Relaxed structures from a DFT study of interstitial H near the interface of SiO2 on Si(111)

They can include metastable forms and reference structures, such as a clean host or a free molecule. Learned potentials proposed many of the starting structures, and made any amorphous part.

A periodic cell (H7O85Si182, charge -1), relaxed in r2SCAN:
274
Lattice="11.5491 0 0 0 13.3358 0 -0.2515 0.7446 30.4363" pbc="T T T"
H 2.056 1.22 0.23
Si 9.531 3.601 0.571
Si 7.534 0.177 0.65
Si 11.433 0.249 0.704
Si 3.502 0.534 0.651
Si 1.988 3.457 0.687
Si 0.009 6.889 0.748
Si 3.745 6.93 0.749
Si 1.821 10.225 0.746
Si 9.56 10.269 0.683
Si 5.578 10.387 0.705
Si 5.675 3.592 0.83
Si 7.597 6.859 0.852
Si 7.556 9.18 1.343
Si 7.636 2.439 1.393
Si 11.482 2.497 1.393
Si 5.51 12.614 1.427
Si 1.882 5.712 1.476
Si 9.588 5.791 1.48
Si 3.751 9.148 1.521
Si 11.449 9.117 1.497
Si 1.802 12.442 1.474
Si 9.494 12.484 1.46
Si 5.649 5.808 1.583
Si 3.814 2.537 1.778
Si 7.599 9.161 3.747
Si 7.63 2.461 3.782
Si 11.465 2.492 3.781
Si 1.862 5.774 3.84
Si 9.572 5.798 3.837
Si 11.457 9.137 3.847
Si 1.824 12.463 3.831
Si 5.655 12.505 3.786
Si 9.521 12.474 3.815
Si 5.671 5.815 3.915
Si 3.76 9.15 3.866
Si 3.782 2.489 4.057
Si 1.809 1.35 4.644
Si 9.549 1.365 4.593
Si 7.628 4.688 4.596
Si 11.48 4.687 4.635
Si 1.835 8.011 4.61
Si 9.513 8.038 4.594
Si 5.697 8.054 4.629
Si 3.756 11.382 4.633
Si 7.58 11.375 4.578
Si 11.443 11.369 4.62
Si 5.727 1.351 4.666
Si 3.76 4.718 4.735
Si 7.612 11.362 6.949
Si 1.822 1.354 7.004
Si 5.72 1.355 7.01
Si 9.547 1.365 6.96
Si 7.631 4.7 6.958
Si 11.477 4.697 6.987
Si 1.844 8.025 6.966
Si 9.531 8.036 6.968
Si 5.704 8.051 6.987
Si 3.763 11.372 6.992
Si 11.449 11.364 6.975
Si 3.77 4.716 7.059
Si 1.825 10.248 7.749
Si 7.636 0.237 7.77
Si 11.446 0.242 7.788
Si 3.769 0.26 7.784
Si 1.838 3.582 7.789
Si 5.715 3.589 7.765
Si 9.545 3.587 7.751
Si 3.773 6.944 7.785
Si 7.614 6.921 7.774
Si 11.466 6.927 7.756
Si 5.694 10.27 7.778
Si 9.529 10.256 7.77
Si 1.848 3.589 10.137
Si 5.729 3.592 10.111
Si 9.551 3.595 10.102
Si -0.064 6.931 10.118
Si 3.779 6.933 10.13
Si 7.621 6.929 10.142
Si 1.828 10.241 10.106
Si 5.703 10.267 10.135
Si 9.546 10.261 10.137
Si 7.632 13.573 10.123
Si 11.448 13.578 10.148
Si 3.775 0.261 10.153
Si 3.798 2.51 10.898
Si 7.645 2.461 10.893
Si 11.457 2.478 10.897
Si 1.86 5.813 10.919
Si 5.69 5.802 10.92
Si 9.561 5.821 10.889
Si -0.092 9.138 10.947
Si 3.763 9.156 10.89
Si 7.627 9.159 10.931
Si 1.835 12.456 10.891
Si 5.706 12.482 10.942
Si 9.524 12.472 10.972
Si -0.079 2.482 13.241
Si 3.819 2.538 13.246
Si 7.666 2.458 13.242
Si 9.585 5.827 13.237
Si 3.764 9.154 13.23
Si 1.833 12.441 13.238
Si 1.879 5.814 13.283
Si 5.69 5.793 13.281
Si -0.096 9.13 13.327
Si 7.64 9.165 13.293
Si 5.71 12.483 13.312
Si 9.506 12.482 13.348
Si 1.888 1.367 13.859
Si 7.667 4.692 13.946
Si 5.719 1.401 14.035
Si -0.053 4.7 14.037
Si 5.695 8.042 13.964
Si 3.769 11.357 14.041
Si 9.574 1.384 14.13
Si 1.868 8.034 14.067
Si 9.515 8.008 14.135
Si -0.116 11.368 14.081
Si 3.77 4.725 14.196
Si 7.592 11.352 14.21
Si 1.934 1.346 16.143
Si 7.702 4.66 16.261
Si 5.697 8.045 16.281
Si 5.722 1.415 16.379
Si -0.014 4.715 16.386
Si 1.889 8.04 16.424
Si 3.746 11.344 16.39
Si 11.383 11.364 16.441
Si 9.611 1.41 16.524
Si 9.486 7.945 16.528
Si 3.777 4.735 16.647
Si 7.559 11.333 16.639
Si 3.805 13.585 17.049
Si 1.773 10.277 17.12
Si 0.073 13.623 17.086
Si 1.819 3.453 17.169
Si 5.808 3.645 17.173
Si 7.46 6.796 17.164
Si -0.033 6.931 17.187
Si 7.614 13.651 17.194
Si 9.623 3.681 17.256
Si 3.859 7.053 17.329
Si 5.564 10.158 17.298
Si 9.506 10.156 17.323
H 3.761 13.618 18.528
O 0.543 0.457 18.671
O 1.525 3 18.749
O 6.933 6.482 18.723
O 7.434 0.555 18.821
O 6.154 3.884 18.781
O 1.654 10.316 18.755
O 9.742 3.912 18.897
O 4.143 7.446 18.934
O 5.249 9.855 18.913
O 9.591 9.908 18.969
Si 0.171 6.831 19.517
Si 1.202 1.636 19.568
Si 6.575 5.187 19.66
H 1.21 5.845 19.894
Si 4.545 8.73 19.88
O 8.024 11.667 20.027
O 10.256 6.288 20.058
O 0.607 8.291 20.137
Si 9.532 4.831 20.229
Si 1.62 9.568 20.179
Si 8.049 13.272 20.165
O 2.55 1.096 20.275
Si 8.928 10.374 20.37
O 9.548 13.813 20.378
O 7.938 4.912 20.483
O 3.148 9.194 20.551
O 0.141 1.92 20.747
O 5.319 5.413 20.667
O 7.996 9.251 21.055
O 5.543 8.499 21.158
O 1.125 10.652 21.26
O 10.06 10.741 21.441
O 7.205 13.706 21.434
Si 10.652 0.911 21.469
O 4.793 1.371 21.53
O 10.156 4.173 21.545
Si 3.196 1.459 21.703
O -0.137 12.914 21.963
O 2.759 2.958 22.145
Si 6.725 9.182 22.06
Si -0.114 11.302 22.05
Si 5.207 5.547 22.278
Si 6.049 0.868 22.401
O 1.387 6.787 22.6
O 6.322 10.662 22.588
O 10.04 1.802 22.684
O 6.654 6.14 22.67
O 3.948 6.465 22.758
Si 10.466 3.368 22.897
O 2.679 13.767 22.85
O 5.153 4.127 23.043
H 0.601 7.184 22.978
O 0.467 3.447 23.247
O 6.652 2.034 23.32
O 5.58 13.009 23.355
Si 2.03 3.388 23.537
O 7.12 8.441 23.467
Si 2.568 6.341 23.624
O -0.012 10.847 23.582
Si 6.052 11.576 23.896
Si 7.037 6.92 24.02
Si 6.031 3.287 24.106
O 2.503 4.804 24.089
O 9.748 4.059 24.151
Si 2.294 0.696 24.413
O 8.434 6.351 24.643
O 2.372 2.285 24.666
O 0.771 13.59 24.656
O 7.26 4.074 24.763
O 4.83 11.03 24.792
O 2.306 10.871 24.934
O 7.353 11.739 24.856
H 9.883 13.102 24.914
O 5.798 6.641 25.046
O 2.372 7.158 25.016
Si 0.722 10.59 24.989
Si 8.665 4.784 25.079
O 5.058 2.842 25.307
O 0.578 9.028 25.321
O 3.324 13.231 25.364
Si 3.557 11.642 25.584
Si 11.142 13.086 25.654
Si 1.472 7.938 26.112
O 0.043 11.571 26.079
Si 7.555 11.974 26.454
O 9.094 4.655 26.63
Si 5.736 6.27 26.633
O 7.539 13.541 26.827
O 11.022 0.693 26.94
Si 5.096 3.251 26.877
O 8.955 11.291 26.899
O 5.824 4.702 26.98
O 0.346 7.125 26.971
O 7.042 7.033 27.156
O 2.482 8.591 27.197
O 3.767 11.411 27.171
O 4.362 6.783 27.275
O 6.371 11.255 27.254
O 3.626 3.34 27.49
O 5.935 2.133 27.665
O 8.501 2.402 27.804
O 10.636 9.368 27.802
O 10.94 3.176 27.871
Si 9.416 3.712 27.918
Si 7.305 1.35 27.952
O 1.592 1.831 28.006
Si 3.773 8.074 28.032
O 4.918 9.206 28.011
Si 5.03 10.816 28.004
Si -0.002 1.684 28.097
O 9.467 7.048 28.098
Si 10.908 7.78 28.09
Si 9.316 10.27 28.102
Si 7.968 7.626 28.304
O 8.071 9.237 28.254
Si 2.758 2.714 28.709
O 9.175 4.445 29.344
O 7.292 0.728 29.436
O 11.061 1.027 29.488
O 3.746 1.693 29.529
O 2.157 4.022 29.515
O 0.01 7.607 29.548
O 3.388 7.692 29.537
O 9.469 11.105 29.469
O 5.069 11.333 29.515
O 7.264 7.221 29.681
H 1.585 10.945 29.688
H 5.258 4.365 29.785

A periodic cell (H7O85Si182, charge -1), relaxed in r2SCAN:
274
Lattice="11.5491 0 0 0 13.3358 0 -0.2515 0.7446 30.4363" pbc="T T T"
Si 1.517 10.472 0.27
Si 7.616 0.186 0.645
Si 9.547 3.638 0.564
Si 11.428 0.306 0.699
Si 1.962 3.459 0.733
Si 0.047 6.901 0.731
Si 9.52 10.213 0.681
Si 5.511 10.287 0.746
Si 3.789 0.39 0.777
Si 5.684 3.614 0.813
Si 3.766 7.029 0.78
Si 7.613 6.886 0.862
Si 7.652 2.456 1.378
Si 11.457 2.524 1.447
Si 11.489 9.147 1.421
Si 7.527 9.183 1.397
Si 1.855 12.526 1.381
Si 1.927 5.731 1.471
Si 9.611 5.822 1.471
Si 3.573 9.241 1.543
Si 9.549 12.446 1.46
Si 5.671 12.502 1.494
Si 5.654 5.836 1.567
Si 3.831 2.506 1.735
Si 7.662 2.47 3.773
Si 11.489 2.495 3.819
Si 1.89 5.779 3.837
Si 9.601 5.805 3.829
Si -0.027 9.143 3.786
Si 3.812 9.138 3.848
Si 7.622 9.149 3.781
Si 1.878 12.472 3.766
Si 9.559 12.468 3.815
Si 5.702 5.822 3.903
Si 5.7 12.494 3.85
Si 3.805 2.485 4.028
Si 1.843 1.339 4.632
Si 9.57 1.36 4.596
Si 7.656 4.697 4.59
Si 11.508 4.698 4.641
Si 1.882 8.021 4.602
Si 9.571 8.051 4.57
Si 3.779 11.362 4.628
Si 7.631 11.362 4.604
Si 11.501 11.366 4.581
Si 5.758 1.364 4.662
Si 3.792 4.717 4.716
Si 5.723 8.049 4.659
Si -0.054 11.364 6.947
Si 1.852 1.35 6.997
Si 5.744 1.361 7.009
Si 9.57 1.363 6.963
Si -0.046 4.702 6.991
Si 3.797 4.71 7.045
Si 7.659 4.703 6.954
Si 1.872 8.021 6.958
Si 5.738 8.039 7.005
Si 9.571 8.038 6.951
Si 3.789 11.373 6.987
Si 7.646 11.36 6.966
Si 9.57 3.588 7.75
Si 1.857 10.243 7.746
Si 7.658 0.239 7.772
Si 11.475 0.237 7.776
Si 3.796 0.258 7.784
Si 1.865 3.58 7.781
Si 5.742 3.593 7.764
Si -0.053 6.93 7.761
Si 3.798 6.938 7.782
Si 7.655 6.922 7.776
Si 5.719 10.265 7.775
Si 9.574 10.257 7.758
Si 1.869 3.587 10.131
Si 5.75 3.593 10.11
Si 9.572 3.595 10.102
Si -0.042 6.93 10.122
Si 3.8 6.926 10.128
Si 7.653 6.926 10.143
Si 1.85 10.239 10.104
Si 5.724 10.265 10.133
Si 9.576 10.261 10.129
Si -0.078 13.575 10.139
Si 7.651 13.575 10.125
Si 3.797 0.262 10.153
Si -0.07 2.476 10.892
Si 3.818 2.51 10.896
Si 7.665 2.462 10.894
Si 1.881 5.809 10.92
Si 5.714 5.804 10.918
Si 9.587 5.819 10.898
Si 3.784 9.152 10.887
Si 7.653 9.158 10.923
Si 1.856 12.455 10.888
Si 5.726 12.479 10.941
Si -0.069 9.137 10.95
Si 9.546 12.472 10.964
Si -0.064 2.481 13.238
Si 3.832 2.538 13.244
Si 7.68 2.459 13.243
Si 9.602 5.824 13.245
Si 3.779 9.151 13.228
Si 1.846 12.44 13.236
Si 1.894 5.81 13.284
Si 5.706 5.793 13.28
Si -0.082 9.128 13.33
Si 7.657 9.164 13.288
Si 5.724 12.483 13.309
Si 9.52 12.482 13.342
Si 1.901 1.365 13.859
Si 7.68 4.692 13.95
Si 5.731 1.4 14.031
Si -0.037 4.696 14.042
Si 5.711 8.041 13.964
Si 3.782 11.356 14.037
Si 9.588 1.383 14.127
Si 1.883 8.03 14.065
Si 9.528 8.007 14.142
Si -0.105 11.367 14.081
Si 3.786 4.724 14.198
Si 7.606 11.35 14.204
Si 1.939 1.344 16.144
Si 7.705 4.66 16.265
Si 5.704 8.043 16.284
Si 5.726 1.414 16.375
Si -0.006 4.711 16.392
Si 1.895 8.037 16.422
Si 3.75 11.345 16.385
Si 11.383 11.361 16.441
Si 9.617 1.409 16.523
Si 9.489 7.943 16.539
Si 7.562 11.33 16.633
Si 3.785 4.733 16.65
Si 1.776 10.277 17.11
Si 0.076 13.62 17.086
Si 3.81 13.585 17.05
Si 1.825 3.449 17.175
Si 5.814 3.641 17.177
Si 7.459 6.791 17.177
Si -0.026 6.929 17.188
Si 7.618 13.647 17.184
Si 9.625 3.681 17.256
Si 3.863 7.052 17.33
Si 5.564 10.158 17.295
Si 9.503 10.155 17.332
H 3.764 13.621 18.531
O 6.923 6.471 18.733
O 1.655 10.32 18.745
O 0.543 13.788 18.672
O 7.426 0.548 18.809
O 1.534 2.992 18.755
O 6.159 3.873 18.787
O 9.733 3.918 18.898
O 4.141 7.447 18.937
O 5.242 9.859 18.911
O 9.569 9.92 18.982
Si 0.163 6.839 19.52
Si 1.194 1.633 19.574
Si 6.568 5.176 19.673
H 1.197 5.855 19.917
Si 4.535 8.737 19.878
O 10.241 6.3 20.048
O 0.594 8.304 20.133
O 7.991 11.669 20.052
Si 9.526 4.84 20.228
Si 1.61 9.579 20.17
Si 8.027 13.275 20.163
O 2.528 1.086 20.301
Si 8.909 10.383 20.386
O 9.532 13.8 20.374
O 7.933 4.912 20.498
O 3.136 9.2 20.547
O 0.118 1.925 20.737
O 5.309 5.381 20.682
O 7.984 9.26 21.084
O 5.527 8.512 21.16
O 1.112 10.672 21.24
O 10.048 10.755 21.449
O 7.173 13.742 21.415
Si 10.63 0.916 21.462
O 10.17 4.187 21.537
O 4.759 1.403 21.564
Si 3.16 1.468 21.731
Si -0.119 11.316 22.045
O -0.149 12.929 21.971
Si 6.699 9.197 22.073
O 2.702 2.966 22.158
Si 5.172 5.532 22.291
Si 6.033 0.895 22.405
O 1.354 6.831 22.622
O 6.298 10.678 22.601
O 9.999 1.808 22.665
O 6.609 6.136 22.693
O 3.912 6.459 22.747
Si 10.425 3.37 22.894
O 2.645 13.781 22.885
H 0.589 7.26 23.012
O 5.1 4.128 23.091
O 6.651 2.063 23.316
O 0.414 3.432 23.295
O 5.576 13.034 23.361
O 7.066 8.449 23.481
Si 1.983 3.397 23.554
Si 2.539 6.358 23.627
O 0.006 10.855 23.572
Si 6.038 11.599 23.906
Si 6.985 6.93 24.036
Si 5.998 3.28 24.134
O 9.664 4.061 24.121
O 2.447 4.822 24.089
Si 2.266 0.717 24.449
O 8.392 6.37 24.639
O 2.35 2.309 24.689
O 0.743 13.622 24.713
O 7.198 4.095 24.811
O 4.82 11.065 24.814
O 7.339 11.761 24.864
H 9.863 13.069 24.869
O 2.387 7.168 25.027
Si 0.724 10.594 24.987
O 2.304 10.894 24.959
Si 8.618 4.805 25.073
O 5.757 6.655 25.079
O 5.04 2.762 25.324
O 0.588 9.03 25.306
O 3.305 13.259 25.394
Si 3.549 11.671 25.613
Si 11.093 13.062 25.657
Si 1.48 7.952 26.116
O 0.018 11.556 26.073
Si 7.554 12.015 26.457
O 9.078 4.698 26.614
Si 5.686 6.227 26.653
O 7.559 13.59 26.808
Si 5.037 3.181 26.892
O 8.957 11.33 26.887
O 5.697 4.653 26.977
O 0.344 7.141 26.961
O 10.894 13.969 26.965
O 7.047 6.857 27.199
O 2.482 8.608 27.202
O 3.769 11.447 27.198
O 4.345 6.786 27.324
O 6.369 11.34 27.294
O 3.566 3.233 27.525
O 5.878 2.089 27.719
O 10.915 3.173 27.734
O 8.433 2.481 27.808
O 10.618 9.377 27.827
Si 9.411 3.747 27.887
O 4.943 9.226 27.943
Si 7.298 1.367 27.956
O 1.515 1.723 27.963
Si 3.781 8.112 28.041
O 8.026 9.188 28.01
Si 5.035 10.837 28.018
Si -0.089 1.676 28.05
O 9.478 7.041 28.11
Si 10.911 7.788 28.091
Si 9.258 10.246 28.053
Si 7.966 7.598 28.261
Si 2.661 2.596 28.694
O 9.25 4.46 29.334
O 7.329 0.729 29.434
O 10.967 1.192 29.501
O 0.04 7.587 29.531
O 9.258 11.01 29.463
O 3.527 1.567 29.605
O 1.986 3.798 29.57
O 3.418 7.785 29.561
H 2.076 10.696 29.563
O 5.061 11.288 29.551
O 7.289 7.318 29.68
H 5.269 4.364 29.765
H 0.184 11.879 29.838

A periodic cell (H7O85Si182, charge -1), relaxed in r2SCAN:
274
Lattice="11.5491 0 0 0 13.3358 0 -0.2515 0.7446 30.4363" pbc="T T T"
Si 9.526 3.256 0.354
Si 7.615 0.217 0.648
Si 11.484 0.27 0.711
Si 3.758 6.913 0.744
Si 11.525 6.855 0.733
Si 1.858 10.247 0.734
Si 5.614 10.306 0.7
Si 9.588 10.262 0.68
Si 3.768 0.374 0.766
Si 1.945 3.44 0.764
Si 5.68 3.577 0.843
Si 7.668 6.809 0.839
Si 7.601 9.132 1.343
Si 9.608 5.615 1.388
Si 7.62 2.44 1.464
Si 11.475 2.483 1.485
Si 1.882 5.713 1.476
Si 3.758 9.128 1.525
Si 11.485 9.105 1.475
Si 1.863 12.486 1.457
Si 5.678 12.506 1.475
Si 9.551 12.483 1.46
Si 5.678 5.807 1.564
Si 3.817 2.483 1.746
Si 7.627 9.143 3.744
Si 7.631 2.466 3.827
Si 11.492 2.485 3.843
Si 1.872 5.761 3.841
Si 9.589 5.774 3.753
Si 11.475 9.126 3.828
Si 1.859 12.481 3.825
Si 5.697 12.489 3.839
Si 9.555 12.477 3.818
Si 5.693 5.805 3.9
Si 3.78 9.138 3.869
Si 3.794 2.468 4.039
Si 9.56 1.363 4.615
Si 7.656 4.698 4.598
Si 11.48 4.694 4.64
Si 1.85 8.003 4.605
Si 5.72 8.043 4.625
Si 9.539 8.001 4.568
Si 3.774 11.37 4.636
Si 7.627 11.352 4.587
Si 11.477 11.358 4.602
Si 1.832 1.346 4.678
Si 5.739 1.346 4.691
Si 3.782 4.707 4.714
Si 9.55 8.024 6.948
Si 1.844 1.344 7.03
Si 5.725 1.345 7.03
Si 9.559 1.358 6.975
Si 3.786 4.701 7.044
Si 7.648 4.703 6.957
Si 11.489 4.698 6.989
Si 1.858 8.016 6.961
Si 5.721 8.04 6.983
Si 3.78 11.366 6.997
Si 7.636 11.353 6.955
Si 11.477 11.36 6.963
Si 1.843 10.238 7.75
Si 3.783 0.247 7.808
Si 7.648 0.228 7.776
Si 11.46 0.233 7.792
Si 1.851 3.58 7.788
Si 5.732 3.586 7.764
Si 9.558 3.585 7.754
Si 3.787 6.932 7.773
Si 7.634 6.919 7.775
Si 11.479 6.924 7.76
Si 9.557 10.244 7.758
Si 5.712 10.259 7.773
Si 1.858 3.585 10.136
Si 5.74 3.588 10.109
Si 9.561 3.592 10.104
Si -0.054 6.927 10.12
Si 3.79 6.924 10.121
Si 7.634 6.926 10.141
Si 1.839 10.233 10.107
Si 5.715 10.26 10.133
Si 9.562 10.255 10.13
Si 7.64 13.567 10.127
Si 3.785 0.251 10.17
Si 11.459 13.57 10.15
Si -0.082 2.473 10.894
Si 3.807 2.506 10.897
Si 7.654 2.456 10.892
Si 1.871 5.809 10.918
Si 5.7 5.799 10.916
Si 9.572 5.818 10.892
Si 3.775 9.147 10.886
Si 7.641 9.155 10.928
Si 1.843 12.447 10.896
Si 5.717 12.472 10.947
Si -0.081 9.132 10.951
Si 9.534 12.464 10.969
Si -0.074 2.477 13.238
Si 3.824 2.535 13.244
Si 7.671 2.453 13.241
Si 9.591 5.825 13.24
Si 3.772 9.146 13.227
Si 1.835 12.434 13.241
Si 1.887 5.809 13.282
Si 5.695 5.79 13.277
Si -0.091 9.124 13.33
Si 7.647 9.161 13.291
Si 5.716 12.476 13.312
Si 9.509 12.476 13.345
Si 1.893 1.362 13.853
Si 7.669 4.689 13.941
Si 5.723 1.395 14.029
Si -0.045 4.695 14.032
Si 5.703 8.037 13.967
Si 3.773 11.35 14.037
Si 9.579 1.377 14.128
Si 1.875 8.029 14.065
Si 9.518 8.005 14.144
Si -0.115 11.362 14.082
Si 3.777 4.721 14.196
Si 7.596 11.346 14.208
Si 1.933 1.341 16.136
Si 7.696 4.657 16.253
Si 5.699 8.038 16.286
Si 5.72 1.409 16.372
Si -0.011 4.708 16.38
Si 1.891 8.036 16.422
Si 3.742 11.341 16.383
Si 11.375 11.357 16.44
Si 9.609 1.401 16.524
Si 9.483 7.943 16.541
Si 3.78 4.729 16.648
Si 7.552 11.328 16.634
Si 3.803 13.581 17.044
Si 1.769 10.275 17.112
Si 0.074 13.615 17.081
Si 1.821 3.446 17.165
Si 5.81 3.635 17.172
Si 9.618 3.677 17.235
Si 7.457 6.785 17.177
Si -0.031 6.924 17.179
Si 7.608 13.643 17.189
Si 3.858 7.048 17.331
Si 5.556 10.154 17.295
Si 9.494 10.158 17.334
H 3.758 13.616 18.524
O 1.534 2.989 18.744
O 6.93 6.457 18.734
O 1.649 10.325 18.746
O 0.559 13.777 18.661
O 7.408 0.539 18.814
O 6.164 3.861 18.78
O 9.726 3.921 18.873
O 4.137 7.441 18.937
O 5.231 9.857 18.909
O 9.557 9.944 18.984
Si 0.15 6.839 19.51
Si 1.206 1.626 19.561
Si 6.572 5.16 19.671
H 1.176 5.851 19.918
Si 4.526 8.734 19.877
O 10.219 6.308 20.024
O 0.58 8.304 20.117
O 7.963 11.672 20.086
Si 9.528 4.837 20.206
Si 1.6 9.575 20.168
Si 8.022 13.28 20.169
O 2.543 1.087 20.288
O 9.544 13.777 20.336
Si 8.895 10.388 20.393
O 7.937 4.889 20.498
O 3.124 9.192 20.543
O 0.125 1.912 20.721
O 5.306 5.367 20.672
O 7.979 9.248 21.074
O 5.518 8.512 21.159
O 1.1 10.66 21.244
Si 10.63 0.905 21.434
O 7.209 13.799 21.43
O 10.221 4.182 21.488
O 10.035 10.753 21.457
O 4.776 1.411 21.551
Si 3.177 1.475 21.716
Si -0.129 11.313 22.046
O -0.151 12.925 21.962
O 2.717 2.976 22.133
Si 6.697 9.192 22.067
Si 5.173 5.534 22.279
Si 6.04 0.908 22.411
O 9.979 1.806 22.619
O 1.36 6.878 22.603
O 6.311 10.675 22.593
O 6.614 6.145 22.661
O 3.912 6.464 22.731
Si 10.439 3.358 22.848
O 2.663 13.791 22.872
H 0.592 7.296 22.998
O 5.104 4.138 23.09
O 0.421 3.374 23.279
O 5.581 13.023 23.335
O 6.615 2.056 23.371
Si 1.992 3.397 23.53
O 7.059 8.448 23.478
Si 2.536 6.376 23.606
O -0.003 10.868 23.577
Si 6.051 11.598 23.896
O 9.669 4.074 24.047
Si 6.997 6.922 24.013
O 2.412 4.839 24.053
Si 5.994 3.311 24.156
Si 2.292 0.731 24.439
O 8.414 6.378 24.599
O 2.395 2.324 24.668
O 0.766 13.646 24.705
O 7.222 4.111 24.796
O 4.83 11.064 24.802
O 2.308 10.911 24.94
O 7.351 11.771 24.858
H 9.882 13.098 24.867
Si 8.651 4.813 25.03
O 2.39 7.178 25.012
Si 0.727 10.613 24.986
O 5.773 6.611 25.051
O 0.597 9.049 25.307
O 5.036 2.87 25.375
O 3.328 13.265 25.383
Si 3.559 11.675 25.597
Si 11.114 13.096 25.651
Si 1.489 7.963 26.105
O 0.034 11.588 26.072
O 9.165 4.705 26.545
Si 7.555 12.011 26.456
Si 5.734 6.268 26.646
O 7.528 13.579 26.828
Si 5.082 3.262 26.948
O 8.96 11.337 26.9
O 10.914 0.676 26.953
O 5.82 4.707 27.045
O 0.366 7.154 26.963
O 7.04 7.05 27.135
O 2.499 8.619 27.187
O 3.772 11.434 27.182
O 4.361 6.791 27.283
O 6.374 11.289 27.258
O 3.627 3.368 27.61
O 5.854 2.096 27.739
O 8.38 2.53 27.691
O 1.55 1.853 27.828
O 10.654 9.407 27.798
Si 7.29 1.394 27.947
O 10.868 3.157 27.889
Si 9.373 3.784 27.872
O 9.471 7.102 28.028
Si 3.781 8.091 28.029
O 4.931 9.22 28.003
Si 5.04 10.83 28.004
Si -0.037 1.683 28.059
Si 10.916 7.811 28.072
Si 9.323 10.298 28.089
O 8.073 9.269 28.217
Si 7.974 7.654 28.275
Si 2.661 2.655 28.685
O 9.126 4.65 29.223
O 7.343 0.776 29.434
O 11.254 1.008 29.497
O 0.002 7.615 29.533
O 3.389 7.709 29.532
O 9.469 11.12 29.466
O 5.081 11.33 29.525
O 3.449 1.559 29.598
O 1.955 3.812 29.593
O 7.269 7.264 29.654
H 1.635 10.963 29.677
H 5.288 4.317 29.793
H 9.308 2.568 30.17
